Relaxed point defects in Y5ScN6 (C2/m)

Each is one defect in a periodic cell, named by the atoms that it adds and removes. Nearby atoms may have rearranged, and its site needn't be the most stable one. Unless it was free, the lattice is the bulk crystal's, which may come from another functional.

Cr in place of one Y atom (CrN30Sc5Y24, charge +3), loosely relaxed in r2SCAN:
60
Lattice="-7.896 0 5.5821 6.912 5.1297 5.5807 -6.912 5.1297 -5.5807" pbc="T T T"
Sc -4.944 5.12 -2.805
N -3.979 3.396 -1.405
N -6.882 5.115 -1.412
N -3.95 6.799 -1.404
Y 0.021 0.045 0.044
Y -2.979 1.682 -0.017
Y -5.961 3.423 -0.025
Cr -0.481 3.732 0.025
Y -8.917 5.128 -0.003
Y -3.112 5.204 0.002
Y -5.977 6.85 -0.005
Y -0.029 6.871 0.004
Y -2.984 8.592 -0.035
N 0.715 4.756 1.084
N -1.782 3.552 1.187
N -1.989 0.033 1.378
N -4.866 1.664 1.405
N -5 5.126 1.4
N -1.957 6.784 1.438
N 0.996 8.52 1.396
N -4.907 8.614 1.42
N -7.865 3.457 1.472
N -10.851 5.091 1.465
N -7.855 6.761 1.478
N 1.121 1.488 1.573
Y 1.873 3.344 2.72
Sc -6.808 5.099 2.691
Y -0.953 1.648 2.786
Y -6.898 1.773 2.828
Y -9.884 3.418 2.793
Y -3.947 3.396 2.769
Sc -1.049 5.216 2.821
Y -9.922 6.85 2.755
Y -3.964 6.889 2.79
Y 2.011 6.895 2.825
Y -1.021 8.545 2.787
Y -6.959 8.57 2.794
N -5.768 3.482 4.017
N -0.012 3.447 4.141
N -2.855 5.114 4.101
N 3.053 5.147 4.101
N -0.023 6.76 4.108
N -5.872 0.028 4.182
N -2.945 1.684 4.156
N -5.958 6.774 4.191
N -8.903 8.572 4.179
N -2.994 8.569 4.184
N -8.892 4.946 4.447
N -8.6 2.216 4.627
Y -1.994 3.416 5.507
Y -5.05 5.064 5.473
Y -5.009 1.716 5.559
Y 0.955 5.126 5.578
Y -2.008 6.807 5.597
Y -4.957 8.554 5.558
N -3.929 3.445 7.002
N -1.048 5.146 7.028
N -3.908 6.746 7.055
Sc -3.112 4.986 8.201
Sc 2.924 5.132 8.342

Cr in place of one Y atom (CrN30Sc5Y24, charge +1, atomic moments summing to 1.8 μB), loosely relaxed in r2SCAN:
60
Lattice="-7.896 0 5.5821 6.912 5.1297 5.5807 -6.912 5.1297 -5.5807" pbc="T T T"
Sc -4.97 5.116 -2.814
N -3.97 3.416 -1.402
N -6.874 5.12 -1.404
N -3.94 6.8 -1.391
Cr -0.309 3.624 -0.099
Y -0.009 0.049 0.016
Y -2.966 1.712 -0.019
Y -5.954 3.416 -0.035
Y -8.92 5.128 -0.022
Y -3.029 5.137 -0.007
Y -5.95 6.822 -0.018
Y -0.02 6.846 -0.004
Y -2.988 8.574 -0.041
N -1.817 3.51 1.304
N 0.845 5.022 1.322
N -2.013 0.016 1.408
N -4.877 1.656 1.434
N -4.986 5.126 1.419
N -1.945 6.787 1.43
N -4.903 8.621 1.436
N 1.003 8.56 1.416
N 1.095 1.543 1.533
N -7.86 3.476 1.462
N -10.87 5.107 1.451
N -7.865 6.775 1.459
Y -0.979 1.7 2.745
Y 1.875 3.375 2.732
Sc -6.882 5.088 2.723
Sc -1.017 5.134 2.707
Y -6.932 1.76 2.815
Y -9.895 3.403 2.784
Y -3.965 3.411 2.77
Y -9.91 6.828 2.757
Y 1.956 6.823 2.782
Y -3.968 6.854 2.777
Y -1.022 8.542 2.781
Y -6.953 8.556 2.782
N -5.868 3.476 4.102
N -2.901 5.115 4.137
N 3.043 5.135 4.127
N -5.892 0.027 4.187
N -2.962 1.696 4.17
N -0.011 3.438 4.176
N -5.94 6.809 4.199
N -0.006 6.806 4.173
N -8.911 8.591 4.17
N -2.987 8.561 4.192
N -8.804 4.984 4.324
N -8.71 2.057 4.489
Y -2 3.422 5.514
Y -5.053 5.088 5.515
Y -5.003 1.713 5.558
Y 0.958 5.128 5.565
Y -2.006 6.792 5.566
Y -4.965 8.565 5.55
N -3.927 3.453 7.021
N -1.046 5.138 7.023
N -3.902 6.756 7.054
Sc -3.089 5.006 8.228
Sc 2.926 5.137 8.319

Cr in place of one Y atom (CrN30Sc5Y24, charge -1, atomic moments summing to 2 μB), loosely relaxed in r2SCAN:
60
Lattice="-7.896 0 5.5821 6.912 5.1297 5.5807 -6.912 5.1297 -5.5807" pbc="T T T"
Cr -6.985 5.152 -5.477
Sc -4.972 5.131 -2.846
N -3.96 3.439 -1.431
N -6.86 5.134 -1.425
N -3.962 6.817 -1.43
Y -2.928 1.673 -0.002
Y -5.919 3.435 0.006
Y -8.882 5.13 -0.012
Y -2.973 5.129 -0.005
Y -5.909 6.825 -0.004
Y -0.007 6.862 0.001
Y -2.923 8.587 0
N -1.813 0.001 1.279
N 0.962 1.57 1.343
N -4.906 1.656 1.431
N -7.869 3.451 1.416
N -1.949 3.455 1.414
N -10.916 5.134 1.425
N -4.97 5.131 1.414
N 0.933 5.126 1.423
N -7.867 6.809 1.416
N -1.949 6.81 1.411
N -4.894 8.604 1.424
N 0.965 8.683 1.372
Sc -4.033 0.005 2.849
Y -6.931 1.692 2.824
Y -0.977 1.693 2.764
Y -9.884 3.418 2.791
Y -3.946 3.414 2.786
Y 1.987 3.419 2.791
Sc -6.934 5.136 2.804
Sc -0.968 5.13 2.785
Y -9.874 6.835 2.781
Y 1.979 6.84 2.791
Y -3.944 6.85 2.793
Y -6.925 8.564 2.826
Y -0.979 8.57 2.762
N -5.811 0.002 4.112
N -2.982 1.652 4.139
N -0.01 3.457 4.149
N -8.883 1.606 4.215
N -5.961 3.455 4.17
N -8.83 5.13 4.151
N -2.918 5.13 4.168
N 3 5.126 4.156
N -5.959 6.809 4.175
N -0.011 6.801 4.154
N -8.886 8.65 4.191
N -2.988 8.606 4.156
Y -4.97 1.678 5.578
Y -7.903 3.398 5.573
Y -1.974 3.433 5.572
Y -4.931 5.129 5.589
Y 0.998 5.127 5.589
Y -1.982 6.832 5.581
Y -4.973 8.586 5.58
N -3.928 3.435 6.989
N -1.054 5.126 7.026
N -3.936 6.83 6.985
Sc -2.912 5.114 8.422

Cr in place of one Y atom (CrN30Sc5Y24, charge +2, atomic moments summing to 0.9 μB), loosely relaxed in r2SCAN:
60
Lattice="-7.896 0 5.5821 6.912 5.1297 5.5807 -6.912 5.1297 -5.5807" pbc="T T T"
Sc -4.952 5.127 -2.799
N -3.987 3.398 -1.408
N -6.886 5.113 -1.401
N -3.968 6.811 -1.408
Y 0.009 0.046 0.041
Y -2.968 1.7 -0.007
Y -5.96 3.427 -0.022
Cr -0.443 3.711 0.017
Y -8.919 5.126 -0.009
Y -3.073 5.188 -0.002
Y -5.966 6.837 -0.004
Y -0.038 6.855 -0.006
Y -2.989 8.589 -0.039
N 0.714 4.831 1.134
N -1.826 3.53 1.254
N -2.001 0.028 1.387
N -4.872 1.664 1.413
N -5.012 5.131 1.405
N -1.97 6.803 1.429
N 0.996 8.534 1.397
N -4.911 8.625 1.424
N -7.868 3.456 1.468
N -10.86 5.1 1.463
N -7.871 6.779 1.46
N 1.114 1.497 1.567
Y 1.867 3.351 2.721
Sc -6.839 5.099 2.722
Y -0.963 1.667 2.77
Y -6.902 1.779 2.83
Y -9.878 3.429 2.801
Y -3.939 3.405 2.765
Sc -1.045 5.178 2.793
Y -9.912 6.828 2.768
Y -3.97 6.876 2.783
Y 2 6.885 2.813
Y -1.015 8.54 2.782
Y -6.962 8.57 2.785
N -5.782 3.483 4.031
N -0.02 3.458 4.146
N -2.87 5.12 4.109
N 3.043 5.15 4.103
N -0.022 6.772 4.115
N -5.885 0.027 4.185
N -2.951 1.683 4.163
N -5.955 6.787 4.19
N -8.913 8.592 4.166
N -2.998 8.575 4.175
N -8.882 5.004 4.366
N -8.636 2.196 4.599
Y -1.999 3.417 5.517
Y -5.058 5.065 5.483
Y -5.005 1.711 5.558
Y 0.948 5.13 5.574
Y -2.01 6.804 5.592
Y -4.957 8.554 5.562
N -3.939 3.451 7.007
N -1.052 5.15 7.027
N -3.913 6.749 7.05
Sc -3.12 4.986 8.21
Sc 2.923 5.133 8.345

Cr in place of one Y atom (CrN30Sc5Y24, atomic moments summing to 2.6 μB), loosely relaxed in r2SCAN:
60
Lattice="-7.896 0 5.5821 6.912 5.1297 5.5807 -6.912 5.1297 -5.5807" pbc="T T T"
Sc -4.976 5.106 -2.834
N -3.968 3.434 -1.402
N -6.866 5.13 -1.409
N -3.946 6.814 -1.386
Cr -0.123 3.535 -0.089
Y -0.027 0.047 -0.009
Y -2.937 1.719 -0.032
Y -5.953 3.424 -0.025
Y -8.921 5.125 -0.025
Y -2.973 5.112 -0.019
Y -5.946 6.804 -0.02
Y -0.027 6.799 -0.016
Y -2.987 8.572 -0.042
N -2.01 0.015 1.415
N -4.884 1.662 1.449
N -1.852 3.495 1.357
N -10.892 5.134 1.428
N -4.967 5.124 1.419
N 0.883 5.083 1.364
N -7.869 6.787 1.446
N -1.933 6.781 1.436
N -4.897 8.62 1.444
N 1.028 8.599 1.437
N 1.058 1.604 1.485
N -7.862 3.484 1.461
Y -0.989 1.713 2.739
Y 1.899 3.388 2.741
Sc -1.009 5.103 2.681
Y -6.96 1.736 2.82
Y -9.881 3.399 2.809
Y -3.984 3.416 2.778
Sc -6.957 5.082 2.776
Y -9.899 6.812 2.782
Y -3.977 6.835 2.777
Y 1.953 6.83 2.773
Y -6.954 8.545 2.779
Y -1.012 8.542 2.774
N 3.024 5.137 4.142
N -5.883 0.017 4.178
N -2.975 1.706 4.179
N -0.008 3.448 4.17
N -5.989 3.479 4.175
N -8.793 5.048 4.23
N -2.927 5.115 4.153
N -5.936 6.819 4.202
N 0.004 6.818 4.188
N -8.904 8.595 4.173
N -2.968 8.567 4.189
N -8.794 1.893 4.338
Y -1.999 3.425 5.531
Y -5.029 5.105 5.546
Y -5.008 1.696 5.565
Y 0.954 5.132 5.569
Y -2.006 6.794 5.552
Y -4.956 8.561 5.557
N -3.92 3.47 7.03
N -1.046 5.135 7.014
N -3.906 6.762 7.032
Sc -3.068 5.047 8.269
Sc 2.91 5.14 8.313

Cr in place of one Y atom (CrN30Sc5Y24, charge +3), loosely relaxed in HSE06:
60
Lattice="-7.896 0 5.5821 6.912 5.1297 5.5807 -6.912 5.1297 -5.5807" pbc="T T T"
Sc -4.932 5.125 -2.793
N -3.978 3.39 -1.407
N -6.885 5.11 -1.407
N -3.949 6.804 -1.411
Y -2.977 1.678 -0.011
Y -5.955 3.429 -0.021
Cr -0.518 3.746 0.031
Y -8.915 5.124 0.002
Y -3.121 5.22 0.006
Y -5.968 6.853 -0.001
Y -0.034 6.87 0.006
Y -2.977 8.601 -0.038
Y 0.031 0.038 0.058
N 0.698 4.731 1.058
N -1.809 3.57 1.17
N -1.987 0.037 1.385
N -4.863 1.666 1.404
N -5.005 5.128 1.393
N -1.962 6.79 1.441
N 0.993 8.508 1.39
N -4.91 8.613 1.414
N -7.862 3.454 1.475
N -10.844 5.088 1.472
N -7.854 6.754 1.469
N 1.134 1.463 1.586
Y 1.862 3.334 2.718
Sc -6.782 5.106 2.688
Y -9.925 6.863 2.744
Y -0.94 1.629 2.799
Y -6.883 1.787 2.826
Y -9.879 3.426 2.793
Y -3.944 3.399 2.772
Sc -1.046 5.218 2.831
Y -3.959 6.892 2.79
Y 2.023 6.906 2.833
Y -1.008 8.535 2.791
Y -6.964 8.568 2.788
N -5.749 3.489 3.998
N -0.018 3.449 4.136
N -2.848 5.111 4.1
N 3.054 5.152 4.1
N -0.025 6.752 4.104
N -5.886 0.028 4.186
N -2.94 1.676 4.152
N -5.961 6.765 4.184
N -8.908 8.571 4.167
N -3.002 8.571 4.175
N -8.924 4.943 4.469
N -8.585 2.243 4.651
Y -1.995 3.419 5.508
Y -5.054 5.061 5.457
Y -5.007 1.705 5.55
Y 0.961 5.126 5.585
Y -2.007 6.803 5.605
Y -4.954 8.559 5.561
N -3.943 3.439 6.999
N -1.059 5.148 7.032
N -3.909 6.747 7.057
Sc -3.125 4.978 8.185
Sc 2.938 5.136 8.351

Cr in place of one Y atom (CrN30Sc5Y24, charge +2, atomic moments summing to 0.9 μB), relaxed in HSE06:
60
Lattice="-7.896 0 5.5821 6.912 5.1297 5.5807 -6.912 5.1297 -5.5807" pbc="T T T"
Sc -4.94 5.128 -2.79
N -3.982 3.393 -1.411
N -6.883 5.109 -1.402
N -3.961 6.803 -1.41
Y 0.024 0.041 0.048
Y -2.962 1.702 -0.002
Y -5.951 3.431 -0.018
Cr -0.451 3.714 0.016
Y -8.908 5.122 -0.007
Y -3.071 5.194 0
Y -5.96 6.837 -0.002
Y -0.035 6.846 -0.004
Y -2.976 8.593 -0.037
N 0.71 4.802 1.114
N -1.828 3.535 1.237
N -1.995 0.029 1.39
N -4.868 1.666 1.41
N -5.004 5.133 1.396
N -1.968 6.803 1.427
N 0.998 8.519 1.394
N -4.912 8.617 1.417
N -7.864 3.447 1.466
N -10.85 5.097 1.465
N -7.87 6.776 1.453
N 1.124 1.479 1.575
Y 1.87 3.341 2.723
Sc -6.821 5.102 2.727
Y -0.952 1.663 2.776
Y -6.888 1.782 2.828
Y -9.869 3.435 2.805
Y -3.939 3.407 2.766
Sc -1.038 5.175 2.795
Y -9.909 6.835 2.759
Y -3.957 6.878 2.784
Y 2.016 6.892 2.823
Y -1.003 8.532 2.786
Y -6.957 8.569 2.785
N -5.77 3.486 4.017
N -0.02 3.455 4.14
N -2.863 5.112 4.105
N 3.052 5.148 4.101
N -0.02 6.758 4.111
N -5.888 0.027 4.187
N -2.949 1.675 4.157
N -5.952 6.777 4.181
N -8.914 8.587 4.156
N -2.999 8.576 4.172
N -8.885 4.994 4.377
N -8.626 2.206 4.611
Y -1.99 3.413 5.515
Y -5.054 5.065 5.475
Y -4.999 1.705 5.558
Y 0.966 5.128 5.574
Y -2.003 6.799 5.597
Y -4.951 8.555 5.566
N -3.941 3.447 7.001
N -1.057 5.143 7.024
N -3.91 6.747 7.051
Sc -3.115 4.976 8.197
Sc 2.945 5.134 8.346

Cr in place of one Y atom (CrN30Sc5Y24, charge +1, atomic moments summing to 1.8 μB), loosely relaxed in HSE06:
60
Lattice="-7.896 0 5.5821 6.912 5.1297 5.5807 -6.912 5.1297 -5.5807" pbc="T T T"
Sc -4.966 5.114 -2.81
N -3.967 3.414 -1.406
N -6.873 5.117 -1.408
N -3.943 6.798 -1.391
Cr -0.299 3.626 -0.104
Y -0.005 0.049 0.023
Y -2.967 1.713 -0.015
Y -5.954 3.42 -0.036
Y -8.913 5.127 -0.018
Y -3.03 5.139 -0.003
Y -5.954 6.818 -0.021
Y -0.022 6.844 0.001
Y -2.989 8.578 -0.041
N -1.82 3.517 1.296
N 0.839 5.021 1.316
N -2.009 0.018 1.41
N -4.88 1.658 1.439
N -4.989 5.128 1.42
N -1.946 6.788 1.434
N -4.908 8.622 1.436
N 1.005 8.559 1.416
N 1.095 1.535 1.54
N -7.857 3.474 1.47
N -10.865 5.109 1.458
N -7.865 6.77 1.466
Y -0.979 1.699 2.744
Y 1.872 3.372 2.723
Sc -6.882 5.09 2.728
Sc -1.017 5.131 2.703
Y -6.929 1.761 2.817
Y -9.894 3.404 2.782
Y -3.973 3.414 2.776
Y -9.92 6.837 2.756
Y 1.961 6.829 2.782
Y -3.967 6.856 2.779
Y -1.015 8.541 2.78
Y -6.956 8.557 2.781
N -5.878 3.48 4.102
N -2.899 5.114 4.133
N 3.04 5.135 4.12
N -5.894 0.024 4.186
N -2.961 1.694 4.169
N -0.009 3.437 4.169
N -5.942 6.808 4.197
N -0.004 6.803 4.168
N -8.912 8.592 4.166
N -2.982 8.569 4.187
N -8.798 4.971 4.332
N -8.703 2.064 4.498
Y -1.998 3.423 5.511
Y -5.054 5.091 5.514
Y -5.008 1.704 5.557
Y 0.957 5.127 5.564
Y -2.006 6.79 5.562
Y -4.959 8.566 5.552
N -3.929 3.452 7.02
N -1.054 5.139 7.025
N -3.899 6.754 7.06
Sc -3.096 5 8.222
Sc 2.929 5.139 8.319

Cr in place of one Y atom (CrN30Sc5Y24, atomic moments summing to 2.7 μB), relaxed in HSE06:
60
Lattice="-7.896 0 5.5821 6.912 5.1297 5.5807 -6.912 5.1297 -5.5807" pbc="T T T"
Sc -4.974 5.111 -2.83
N -3.963 3.433 -1.404
N -6.868 5.128 -1.41
N -3.948 6.813 -1.388
Cr -0.112 3.528 -0.088
Y -0.024 0.043 -0.007
Y -2.939 1.716 -0.025
Y -5.948 3.426 -0.021
Y -8.92 5.126 -0.022
Y -2.972 5.113 -0.02
Y -5.946 6.805 -0.017
Y -0.023 6.798 -0.015
Y -2.985 8.57 -0.041
N -2.008 0.013 1.414
N -4.888 1.66 1.448
N -1.855 3.495 1.359
N -10.894 5.135 1.431
N -4.966 5.123 1.419
N 0.886 5.086 1.369
N -7.874 6.787 1.447
N -1.933 6.778 1.434
N -4.899 8.622 1.441
N 1.026 8.597 1.444
N 1.053 1.608 1.481
N -7.863 3.481 1.458
Y -0.989 1.714 2.741
Y 1.901 3.389 2.741
Sc -1.007 5.103 2.687
Y -6.96 1.738 2.819
Y -9.877 3.4 2.803
Y -3.986 3.413 2.779
Sc -6.954 5.085 2.773
Y -9.905 6.82 2.776
Y -3.975 6.835 2.776
Y 1.954 6.832 2.78
Y -6.951 8.547 2.777
Y -1.014 8.539 2.776
N 3.029 5.135 4.139
N -5.886 0.018 4.177
N -2.976 1.704 4.177
N -0.008 3.445 4.168
N -5.993 3.477 4.177
N -8.795 5.052 4.224
N -2.931 5.114 4.153
N -5.937 6.82 4.199
N 0.002 6.818 4.189
N -8.905 8.594 4.169
N -2.973 8.568 4.189
N -8.8 1.886 4.332
Y -1.999 3.423 5.53
Y -5.031 5.107 5.546
Y -5.002 1.699 5.566
Y 0.959 5.131 5.564
Y -2.006 6.796 5.554
Y -4.959 8.564 5.561
N -3.923 3.475 7.028
N -1.046 5.134 7.01
N -3.911 6.763 7.033
Sc -3.063 5.049 8.265
Sc 2.915 5.143 8.318

Cr in place of one Y atom (CrN30Sc5Y24, charge -1, atomic moments summing to 2 μB), relaxed in HSE06:
60
Lattice="-7.896 0 5.5821 6.912 5.1297 5.5807 -6.912 5.1297 -5.5807" pbc="T T T"
Sc -4.905 5.111 -2.792
N -3.968 3.448 -1.432
N -6.873 5.129 -1.412
N -3.966 6.786 -1.425
Y -2.915 1.714 -0.01
Y -5.917 3.437 0.005
Y -8.881 5.136 -0.011
Y -2.92 5.112 -0.004
Y -5.916 6.81 -0.003
Y -2.962 8.569 -0.016
N 0.878 5.045 1.337
N -2.005 0.009 1.4
N -4.903 1.679 1.43
N 1.008 1.695 1.393
N -7.873 3.456 1.42
N -1.897 3.482 1.389
N -10.92 5.136 1.438
N -4.966 5.114 1.422
N -7.888 6.802 1.422
N -1.941 6.787 1.408
N -4.911 8.588 1.406
N 1.019 8.586 1.422
Y -0.957 1.73 2.746
Sc -0.969 5.101 2.726
Sc -3.951 0.025 2.784
Y -6.933 1.731 2.819
Y -9.837 3.4 2.813
Y -3.935 3.419 2.781
Y 1.946 3.401 2.753
Sc -6.916 5.106 2.832
Y -9.871 6.842 2.779
Y -3.944 6.843 2.787
Y 1.987 6.843 2.79
Y -6.911 8.551 2.787
Y -0.98 8.55 2.782
N -2.997 1.676 4.146
N -0.017 3.456 4.145
N 3.021 5.135 4.142
N -0.006 6.797 4.147
N -5.879 0.013 4.163
N -8.888 1.716 4.189
N -6.053 3.483 4.224
N -8.773 5.049 4.227
N -2.946 5.116 4.164
N -5.951 6.792 4.163
N -8.911 8.586 4.154
N -2.984 8.587 4.169
Cr -7.87 3.545 5.548
Y -7.893 0.042 5.574
Y -4.974 1.715 5.588
Y -1.973 3.433 5.563
Y -4.964 5.114 5.573
Y 0.993 5.136 5.575
Y -7.892 6.807 5.576
Y -1.972 6.81 5.57
Y -4.932 8.571 5.58
N -3.92 3.452 7.004
N -1.032 5.128 6.993
N -3.926 6.785 7
Sc -2.983 5.113 8.352
